Relaxed structures from a DFT study of an adatom of Cl on free-standing monolayer antimonene (buckled honeycomb)

They can include metastable forms and reference structures, such as a clean host or a free molecule. Learned potentials proposed many of the starting structures, and made any amorphous part.

A slab (ClSb72, net moment 1 μB), relaxed in HSE06:
73
Lattice="24.4802 0 0 -12.2401 21.2005 0 0 0 18" pbc="T T F"
Sb 10.178 3.529 7.008
Sb 8.136 7.057 7.04
Sb 12.233 7.062 7.034
Sb 6.104 10.587 7.042
Sb -4.116 14.111 7.039
Sb -0.025 14.11 6.998
Sb 4.068 14.118 7.021
Sb -2.071 17.651 6.982
Sb 2.035 17.659 7.01
Sb -4.12 21.198 7.021
Sb -0.017 21.194 6.987
Sb 6.07 3.527 7.12
Sb 14.287 3.526 7.068
Sb 4.049 7.031 7.136
Sb 16.324 7.047 7.129
Sb -2.07 10.559 7.088
Sb 2.021 10.569 7.053
Sb 10.189 10.6 7.052
Sb 14.266 10.594 7.081
Sb 18.341 10.573 7.105
Sb 8.156 14.141 7.104
Sb 12.221 14.147 7.148
Sb 16.285 14.129 7.106
Sb -6.173 17.658 7.074
Sb 6.119 17.662 7.143
Sb 4.08 21.196 7.125
Sb 4.031 0.007 7.181
Sb -0.015 7.024 7.195
Sb 20.387 7.013 7.24
Sb 14.224 17.68 7.243
Sb 18.385 3.511 7.272
Sb 10.192 17.695 7.291
Sb 8.041 21.129 7.341
Sb 1.988 3.504 7.382
Sb 0.036 0.002 7.46
Sb -2.017 3.563 7.46
Sb 10.186 1.163 8.601
Sb 12.21 4.7 8.63
Sb 10.185 8.231 8.637
Sb -0.013 11.78 8.642
Sb 4.06 11.772 8.639
Sb -2.055 15.306 8.605
Sb 2.011 15.295 8.605
Sb -4.085 18.835 8.618
Sb -0.031 18.833 8.586
Sb 6.141 1.161 8.708
Sb 14.214 1.159 8.657
Sb 8.166 4.705 8.652
Sb 6.121 8.246 8.671
Sb 14.245 8.233 8.68
Sb 2.036 8.267 8.732
Sb -4.095 11.781 8.683
Sb 8.139 11.754 8.663
Sb 12.217 11.75 8.694
Sb 16.3 11.765 8.7
Sb -6.124 15.3 8.678
Sb 6.071 15.266 8.69
Sb 4.025 18.817 8.694
Sb 4.121 4.731 8.821
Sb 16.263 4.704 8.756
Sb -2.041 8.262 8.777
Sb 18.323 8.255 8.765
Sb 10.169 15.266 8.783
Sb 14.275 15.275 8.773
Sb -8.142 18.837 8.767
Sb 18.25 1.154 8.876
Sb 8.084 18.765 8.89
Sb 2.137 1.149 8.995
Sb 20.34 4.735 8.958
Sb 0.025 4.806 9.001
Sb 12.234 18.782 8.966
Sb 22.495 1.209 9.056
Cl -0.663 1.969 11.018

A slab (ClSb72, charge -1), relaxed in HSE06:
73
Lattice="24.4802 0 0 -12.2401 21.2005 0 0 0 18" pbc="T T F"
Sb -2.05 10.572 6.971
Sb 2.053 10.58 7.016
Sb 18.329 10.582 7.028
Sb -4.109 14.139 6.972
Sb 0.009 14.139 6.962
Sb -2.051 17.688 7.018
Sb 8.133 0.011 7.131
Sb 12.248 0.012 7.123
Sb -0.001 7.003 7.095
Sb 4.077 7.037 7.129
Sb 16.307 7.039 7.132
Sb 20.384 7.004 7.097
Sb 6.135 10.6 7.121
Sb 14.25 10.602 7.132
Sb 4.126 14.15 7.079
Sb 16.258 14.15 7.098
Sb -6.176 17.697 7.097
Sb 2.077 17.698 7.08
Sb 6.097 3.52 7.199
Sb 10.191 3.534 7.16
Sb 14.285 3.522 7.193
Sb 8.157 7.058 7.159
Sb 12.227 7.059 7.161
Sb 10.193 10.61 7.192
Sb 4.015 0.008 7.285
Sb 16.369 0.01 7.27
Sb 22.432 3.417 7.276
Sb 2.015 3.472 7.284
Sb 18.369 3.474 7.278
Sb 8.193 14.17 7.269
Sb 12.193 14.17 7.278
Sb 6.211 17.719 7.262
Sb 14.176 17.718 7.278
Sb 10.193 17.735 7.619
Sb 8.216 21.16 7.619
Sb 12.169 21.159 7.626
Sb -2.048 8.256 8.634
Sb -4.077 11.779 8.572
Sb -0.017 11.78 8.564
Sb -6.114 15.298 8.635
Sb -2.046 15.295 8.565
Sb 2.02 15.299 8.617
Sb 10.193 1.157 8.732
Sb 6.099 8.248 8.73
Sb 14.284 8.246 8.736
Sb 2.016 8.26 8.671
Sb 18.367 8.258 8.677
Sb 4.048 11.779 8.662
Sb 16.335 11.777 8.678
Sb -4.078 18.816 8.673
Sb -0.015 18.816 8.663
Sb 6.133 1.163 8.803
Sb 14.252 1.162 8.791
Sb -0.038 4.725 8.809
Sb 4.074 4.729 8.802
Sb 8.155 4.708 8.772
Sb 12.229 4.707 8.77
Sb 16.309 4.727 8.798
Sb 20.42 4.724 8.807
Sb 10.191 8.237 8.77
Sb 8.132 11.761 8.79
Sb 12.248 11.76 8.798
Sb 6.081 15.322 8.791
Sb 14.301 15.321 8.808
Sb -8.167 18.805 8.81
Sb 4.07 18.805 8.792
Sb 2.085 1.203 9.011
Sb 18.297 1.202 9
Sb 10.19 15.244 9
Sb 22.43 1.232 9.239
Sb 8.098 18.809 9.232
Sb 12.282 18.809 9.24
Cl 10.189 20.016 11.038

A slab (ClSb72, charge +1), relaxed in rev-vdW-DF2:
73
Lattice="24.5874 0 0 -12.2937 21.2933 0 0 0 18" pbc="T T F"
Sb -2.048 3.931 7.4
Sb -11.962 21.101 7.409
Sb 7.866 21.102 7.394
Sb 18.384 3.582 7.636
Sb 2.104 3.58 7.655
Sb 10.246 17.679 7.651
Sb -4.11 7.195 7.817
Sb 0.011 7.193 7.824
Sb -10.168 17.687 7.832
Sb 6.07 17.685 7.815
Sb -8.109 21.255 7.831
Sb 4.008 21.255 7.807
Sb 6.178 3.541 7.882
Sb 14.306 3.542 7.864
Sb 4.107 7.13 7.883
Sb 8.195 7.099 7.92
Sb 12.289 7.101 7.913
Sb 16.379 7.133 7.869
Sb 10.243 10.645 7.921
Sb 8.172 14.169 7.88
Sb 12.316 14.171 7.884
Sb 10.241 3.532 7.953
Sb -6.138 10.684 8.017
Sb -2.05 10.697 8.04
Sb 2.037 10.682 8.02
Sb 6.131 10.655 7.962
Sb 14.356 10.657 7.959
Sb -8.161 14.188 8.024
Sb 4.061 14.186 8.015
Sb -6.106 17.719 8.046
Sb 2.003 17.718 8.03
Sb -4.076 21.265 8.018
Sb -0.029 21.266 8.006
Sb -4.087 14.204 8.128
Sb -0.016 14.203 8.123
Sb -2.052 17.728 8.122
Sb 22.537 1.183 8.208
Sb 2.015 1.199 9.28
Sb 18.469 1.199 9.259
Sb -0.006 4.696 9.274
Sb 20.489 4.696 9.264
Sb 8.221 18.949 9.267
Sb 12.262 18.948 9.279
Sb 4.06 4.711 9.446
Sb 16.426 4.71 9.427
Sb 10.242 15.421 9.445
Sb 14.368 1.203 9.543
Sb -2.052 8.238 9.543
Sb 4.132 18.95 9.532
Sb 6.121 1.203 9.563
Sb 10.246 1.204 9.649
Sb 8.184 4.738 9.569
Sb 12.307 4.738 9.559
Sb 2.051 8.248 9.561
Sb 18.434 8.247 9.552
Sb 6.146 8.266 9.573
Sb 10.245 8.28 9.563
Sb 14.342 8.264 9.564
Sb 8.207 11.838 9.572
Sb 12.28 11.836 9.573
Sb 6.175 15.393 9.555
Sb 14.311 15.39 9.566
Sb -8.233 18.948 9.553
Sb -4.107 11.806 9.724
Sb 0.006 11.808 9.724
Sb 4.114 11.82 9.657
Sb 16.372 11.817 9.658
Sb -6.171 15.383 9.73
Sb 2.071 15.385 9.718
Sb -4.113 18.946 9.725
Sb 0.016 18.947 9.714
Sb -2.049 15.379 9.791
Cl 22.528 1.185 10.606

A slab (ClSb72, net moment 1 μB), relaxed in r2SCAN+rVV10:
73
Lattice="24.4254 0 0 -12.2127 21.153 0 0 0 18" pbc="T T F"
Sb -0.001 7.029 7.007
Sb 4.08 7.038 7.045
Sb -2.037 10.572 6.959
Sb 2.054 10.583 6.992
Sb 18.298 10.565 7.025
Sb -4.077 14.104 6.967
Sb 0.022 14.117 6.98
Sb -6.125 17.636 7.022
Sb -2.023 17.641 7
Sb 4.032 0.005 7.117
Sb 8.134 0.013 7.052
Sb 12.222 0.016 7.108
Sb 2.022 3.487 7.11
Sb 6.103 3.523 7.088
Sb 10.182 3.533 7.116
Sb 22.367 3.473 7.131
Sb 12.209 7.05 7.145
Sb 16.272 7.03 7.118
Sb 20.335 7.021 7.051
Sb 8.152 7.053 7.116
Sb 6.128 10.58 7.108
Sb 14.226 10.577 7.125
Sb 4.107 14.123 7.092
Sb 16.25 14.1 7.065
Sb 2.069 17.648 7.092
Sb 14.195 17.631 7.143
Sb 14.255 3.515 7.181
Sb 18.318 3.47 7.236
Sb 10.174 10.59 7.189
Sb 12.168 14.127 7.249
Sb 6.032 17.585 7.159
Sb 16.317 0.017 7.268
Sb 8.176 14.124 7.275
Sb 12.154 21.117 7.364
Sb 10.115 17.664 7.544
Sb 8.142 21.075 7.539
Sb -2.028 8.241 8.608
Sb 2.026 8.235 8.623
Sb -4.058 11.757 8.592
Sb -0.003 11.754 8.584
Sb -6.088 15.274 8.623
Sb -2.034 15.272 8.59
Sb -4.067 18.791 8.635
Sb 6.107 1.167 8.699
Sb 10.155 1.164 8.708
Sb -0.01 4.719 8.688
Sb 4.062 4.707 8.694
Sb 8.129 4.695 8.724
Sb 6.084 8.214 8.705
Sb 14.257 8.228 8.748
Sb 18.333 8.239 8.68
Sb 4.049 11.741 8.679
Sb 16.306 11.753 8.689
Sb 2.025 15.272 8.668
Sb -8.13 18.787 8.702
Sb -0.02 18.79 8.682
Sb 2.071 1.197 8.817
Sb 14.208 1.168 8.808
Sb 12.199 4.701 8.768
Sb 16.279 4.72 8.796
Sb 20.383 4.728 8.753
Sb 10.171 8.213 8.771
Sb 8.115 11.721 8.813
Sb 12.23 11.736 8.807
Sb 6.078 15.295 8.818
Sb 14.289 15.286 8.769
Sb 4.071 18.77 8.816
Sb 18.265 1.213 8.989
Sb 22.416 1.283 8.985
Sb 10.184 15.211 8.998
Sb 12.32 18.773 8.992
Sb 8.184 18.826 9.317
Cl 9.738 19.726 11.041

A slab (ClSb72, net moment 1 μB), relaxed in rev-vdW-DF2:
73
Lattice="24.5874 0 0 -12.2937 21.2933 0 0 0 18" pbc="T T F"
Sb -2.039 10.643 7.014
Sb 18.426 10.636 7.024
Sb -4.095 14.206 7.013
Sb 0.006 7.063 7.09
Sb 16.376 7.075 7.107
Sb 20.477 7.065 7.059
Sb 2.07 10.646 7.088
Sb 14.318 10.644 7.106
Sb 0.03 14.212 7.06
Sb 16.36 14.2 7.057
Sb -6.173 17.768 7.088
Sb -2.038 17.763 7.088
Sb 14.27 17.767 7.149
Sb 4.045 0.011 7.221
Sb 8.173 0.014 7.164
Sb 12.288 0.011 7.184
Sb 2.031 3.498 7.222
Sb 6.128 3.539 7.217
Sb 10.231 3.549 7.204
Sb 14.335 3.532 7.204
Sb 18.434 3.492 7.211
Sb 22.52 3.474 7.151
Sb 4.097 7.071 7.164
Sb 8.189 7.087 7.203
Sb 12.277 7.088 7.171
Sb 6.155 10.638 7.182
Sb 10.229 10.649 7.202
Sb 4.141 14.217 7.152
Sb 12.244 14.219 7.208
Sb 6.155 17.749 7.166
Sb 2.088 17.77 7.153
Sb 16.41 0.011 7.268
Sb 8.218 14.207 7.266
Sb 12.216 21.249 7.433
Sb 10.159 17.795 7.512
Sb 8.196 21.192 7.514
Sb -4.093 11.832 8.641
Sb -2.057 8.29 8.676
Sb 2.029 8.289 8.749
Sb 18.452 8.293 8.696
Sb -0.007 11.834 8.684
Sb 16.409 11.833 8.694
Sb -6.142 15.368 8.674
Sb -2.048 15.37 8.684
Sb -4.101 18.906 8.748
Sb 6.135 1.164 8.843
Sb 10.227 1.172 8.826
Sb -0.044 4.731 8.785
Sb 4.075 4.732 8.844
Sb 12.292 4.738 8.834
Sb 20.511 4.747 8.768
Sb 16.397 4.752 8.808
Sb 6.127 8.272 8.824
Sb 10.249 8.277 8.833
Sb 14.358 8.289 8.763
Sb 4.086 11.833 8.782
Sb 12.317 11.825 8.806
Sb 2.059 15.383 8.757
Sb 6.153 15.438 8.847
Sb 14.37 15.391 8.765
Sb -8.217 18.891 8.783
Sb -0.004 18.914 8.783
Sb 4.152 18.901 8.848
Sb 2.057 1.187 8.942
Sb 14.32 1.18 8.865
Sb 8.186 4.728 8.852
Sb 8.184 11.812 8.863
Sb 18.397 1.218 8.982
Sb 10.257 15.324 8.979
Sb 22.526 1.268 9.06
Sb 12.363 18.875 9.058
Sb 8.21 18.934 9.32
Cl 9.984 19.958 10.987

A slab (ClSb72, charge -1), relaxed in rev-vdW-DF2:
73
Lattice="24.5874 0 0 -12.2937 21.2933 0 0 0 18" pbc="T T F"
Sb 8.194 0.026 7.024
Sb -4.096 14.175 6.966
Sb 0.023 14.181 7.028
Sb 16.369 14.184 7.013
Sb -6.165 17.756 6.969
Sb -2.032 17.754 6.97
Sb 4.054 0.037 7.091
Sb 12.334 0.034 7.08
Sb 6.128 3.565 7.131
Sb 10.258 3.564 7.12
Sb -2.037 10.592 7.086
Sb 2.055 10.625 7.135
Sb 10.237 10.645 7.15
Sb 14.336 10.625 7.11
Sb 18.433 10.592 7.073
Sb 4.118 14.201 7.131
Sb 12.271 14.204 7.117
Sb 2.1 17.762 7.085
Sb 14.29 17.766 7.084
Sb 16.479 0.051 7.234
Sb 24.499 0.053 7.246
Sb 20.491 6.995 7.237
Sb 4.084 7.091 7.2
Sb 8.193 7.104 7.156
Sb 12.304 7.091 7.178
Sb 6.15 10.644 7.162
Sb 8.194 14.212 7.189
Sb 1.993 3.565 7.275
Sb 14.397 3.565 7.254
Sb -0.013 7.042 7.273
Sb 16.406 7.042 7.253
Sb 6.187 17.785 7.264
Sb 10.203 17.787 7.264
Sb 20.489 0.071 7.592
Sb 18.502 3.513 7.587
Sb 22.478 3.514 7.596
Sb -6.138 15.383 8.596
Sb -2.061 15.384 8.603
Sb -4.098 18.915 8.602
Sb 6.155 1.16 8.708
Sb 10.238 1.161 8.7
Sb -4.1 11.842 8.652
Sb -0.018 11.847 8.71
Sb 16.407 11.846 8.689
Sb 2.025 15.385 8.709
Sb 14.366 15.382 8.696
Sb -8.184 18.919 8.659
Sb -0.012 18.922 8.656
Sb 2.046 1.147 8.827
Sb 14.345 1.15 8.811
Sb 4.117 4.722 8.833
Sb 8.198 4.718 8.764
Sb 12.276 4.723 8.814
Sb -2.083 8.296 8.821
Sb 2.049 8.302 8.834
Sb 6.151 8.283 8.806
Sb 10.244 8.283 8.793
Sb 14.342 8.303 8.809
Sb 18.47 8.297 8.809
Sb 4.086 11.838 8.772
Sb 8.198 11.828 8.799
Sb 12.308 11.837 8.752
Sb 6.13 15.369 8.825
Sb 10.264 15.368 8.82
Sb 4.068 18.949 8.816
Sb 12.322 18.946 8.821
Sb 0.047 4.76 9.029
Sb 16.341 4.762 9.01
Sb 8.195 18.871 9.02
Sb 18.379 1.15 9.23
Sb 22.594 1.149 9.238
Sb 20.486 4.8 9.232
Cl 20.47 2.36 11.034
